Relaxed surfaces of NiTe3Pd2Bi (P3m1)

Miller indices refer to the conventional cell with roughly a = 4.0 Å, c = 10.6 Å. A slab's termination, or an adsorbate's site, needn't be the most stable one. Unless it was free, the lattice is the bulk crystal's, which may come from another functional.

A (0001) slab (1 Bi, 1 Ni, 2 Pd and 3 Te atoms), relaxed in RPBE with the first 3 atoms held:
7
Lattice="4.0775 0 0 -2.0387 3.5312 0 0 0 22.729" pbc="T T F"
Te 2.039 1.177 9.696
Pd 0 0 11.169
Bi 0 2.354 12.701
Te 0 2.354 7.147
Ni 0 0 8.355
Pd 0 0 14.298
Te 2.039 1.177 15.603

A (0001) slab (1 Bi, 1 Ni, 2 Pd and 3 Te atoms), relaxed in RPBE with the first 4 atoms held:
7
Lattice="4.0775 0 0 -2.0387 3.5312 0 0 0 22.729" pbc="T T F"
Te 0 2.354 5.897
Ni 0 0 7.105
Te 2.039 1.177 8.446
Pd 0 0 9.919
Bi 0 2.354 11.58
Pd 0 0 13.148
Te 2.039 1.177 14.455

A (0001) slab (1 Bi, 1 Ni, 2 Pd and 3 Te atoms), relaxed in RPBE with the first 4 atoms held:
7
Lattice="4.0775 0 0 -2.0387 3.5312 0 0 0 22.729" pbc="T T F"
Te 2.039 1.177 5.876
Pd 0 0 7.181
Bi 0 2.354 8.778
Pd 0 0 10.31
Te 2.039 1.177 11.895
Ni 0 0 13.194
Te 0 2.354 14.413

A (0001) slab with O added as an adsorbate (3 Bi, 3 Ni, 1 O, 6 Pd and 9 Te atoms), relaxed in RPBE with the first 12 atoms held:
22
Lattice="0 7.0624 0 -6.1162 3.5312 0 0 0 22.729" pbc="T T F"
Te -2.039 1.177 5.876
Te -4.077 4.708 5.876
Te 0 4.708 5.876
Pd 0 0 7.181
Pd -2.039 3.531 7.181
Pd -4.077 7.062 7.181
Bi -4.077 2.354 8.778
Bi 0 2.354 8.778
Bi -2.039 5.885 8.778
Pd 0 0 10.31
Pd -2.039 3.531 10.31
Pd -4.077 7.062 10.31
Te -4.078 4.708 11.832
Te -0.021 4.745 11.917
Te -2.017 8.203 11.917
Ni -2.028 3.554 13.186
Ni -4.053 7.06 13.186
Ni -5.944 3.63 13.286
Te -3.961 2.325 14.421
Te -6.084 6.001 14.421
Te -2.537 5.598 14.703
O -0.864 6.564 14.824

A (0001) slab with O added as an adsorbate (3 Bi, 3 Ni, 1 O, 6 Pd and 9 Te atoms), relaxed in RPBE with the first 12 atoms held:
22
Lattice="0 7.0624 0 -6.1162 3.5312 0 0 0 22.729" pbc="T T F"
Te -2.039 1.177 5.876
Te -4.077 4.708 5.876
Te 0 4.708 5.876
Pd 0 0 7.181
Pd -2.039 3.531 7.181
Pd -4.077 7.062 7.181
Bi -4.077 2.354 8.778
Bi 0 2.354 8.778
Bi -2.039 5.885 8.778
Pd 0 0 10.31
Pd -2.039 3.531 10.31
Pd -4.077 7.062 10.31
Te -0.009 4.703 11.698
Te -4.098 4.796 12.112
Te -1.973 8.178 12.112
Ni -1.971 3.57 13.185
Ni -4.167 7.217 13.184
Ni -6.027 10.439 13.184
Te -3.982 2.409 14.429
Te -1.6 5.694 14.649
Te -6.062 6.361 14.649
O -0.341 4.512 15.787

A (0001) slab with O added as an adsorbate (3 Bi, 3 Ni, 1 O, 6 Pd and 9 Te atoms), relaxed in RPBE with the first 12 atoms held:
22
Lattice="0 7.0624 0 -6.1162 3.5312 0 0 0 22.729" pbc="T T F"
Te -2.039 1.177 5.876
Te -4.077 4.708 5.876
Te 0 4.708 5.876
Pd 0 0 7.181
Pd -2.039 3.531 7.181
Pd -4.077 7.062 7.181
Bi -4.077 2.354 8.778
Bi 0 2.354 8.778
Bi -2.039 5.885 8.778
Pd 0 0 10.31
Pd -2.039 3.531 10.31
Pd -4.077 7.062 10.31
Te -0.028 4.725 11.764
Te -3.998 4.719 12.065
Te -2.009 8.166 12.065
Ni -4.182 7.123 13.098
Ni -1.95 3.493 13.219
Ni -6.039 10.535 13.219
Te -6.024 5.918 14.436
Te -4.06 9.321 14.436
Te -1.469 5.556 14.751
O -0.049 4.737 15.772

A (0001) slab (3 Bi, 3 Ni, 6 Pd and 9 Te atoms), relaxed in RPBE with the first 12 atoms held:
21
Lattice="0 7.0624 0 -6.1162 3.5312 0 0 0 22.729" pbc="T T F"
Te -2.039 1.177 5.876
Te -4.077 4.708 5.876
Te 0 4.708 5.876
Pd 0 0 7.181
Pd -2.039 3.531 7.181
Pd -4.077 7.062 7.181
Bi -4.077 2.354 8.778
Bi 0 2.354 8.778
Bi -2.039 5.885 8.778
Pd 0 0 10.31
Pd -2.039 3.531 10.31
Pd -4.077 7.062 10.31
Te -4.081 4.706 11.877
Te -0.003 4.707 11.884
Te -2.042 8.237 11.884
Ni -2.044 3.526 13.179
Ni -4.084 7.06 13.179
Ni -0.006 7.059 13.182
Te -0.002 2.35 14.4
Te -2.048 5.88 14.398
Te -4.082 9.417 14.4

A (0001) slab with OH added as an adsorbate (3 Bi, 1 H, 3 Ni, 1 O, 6 Pd and 9 Te atoms), relaxed in RPBE with the first 12 atoms held:
23
Lattice="0 7.0624 0 -6.1162 3.5312 0 0 0 22.729" pbc="T T F"
Te -2.039 1.177 5.876
Te -4.077 4.708 5.876
Te 0 4.708 5.876
Pd 0 0 7.181
Pd -2.039 3.531 7.181
Pd -4.077 7.062 7.181
Bi -4.077 2.354 8.778
Bi 0 2.354 8.778
Bi -2.039 5.885 8.778
Pd 0 0 10.31
Pd -2.039 3.531 10.31
Pd -4.077 7.062 10.31
Te -0.007 4.711 11.813
Te -4.022 4.719 11.964
Te -2.019 8.176 11.98
Ni -4.127 7.08 13.15
Ni -1.958 3.49 13.241
Ni -6.043 10.533 13.231
Te -6.036 5.847 14.42
Te -4.015 9.354 14.42
Te -1.821 5.746 14.55
O -1.001 5.103 16.343
H -0.71 5.898 16.828

A (0001) slab with OH added as an adsorbate (3 Bi, 1 H, 3 Ni, 1 O, 6 Pd and 9 Te atoms), relaxed in RPBE with the first 12 atoms held:
23
Lattice="0 7.0624 0 -6.1162 3.5312 0 0 0 22.729" pbc="T T F"
Te -4.077 2.354 5.897
Te 0 2.354 5.897
Te -2.039 5.885 5.897
Ni 0 0 7.105
Ni -2.039 3.531 7.105
Ni -4.077 7.062 7.105
Te -2.039 1.177 8.446
Te -4.077 4.708 8.446
Te 0 4.708 8.446
Pd 0 0 9.919
Pd -2.039 3.531 9.919
Pd -4.077 7.062 9.919
Bi -1.999 5.861 11.457
Bi -0.049 2.344 11.649
Bi -4.09 2.399 11.675
Pd -4.013 7.007 13.015
Pd -1.997 3.677 13.268
Pd -0.115 6.966 13.252
Te -2.159 1.246 14.434
Te -4.196 4.756 14.442
Te -0.098 4.775 14.819
O -1.391 5.354 16.336
H -0.843 5.812 16.999
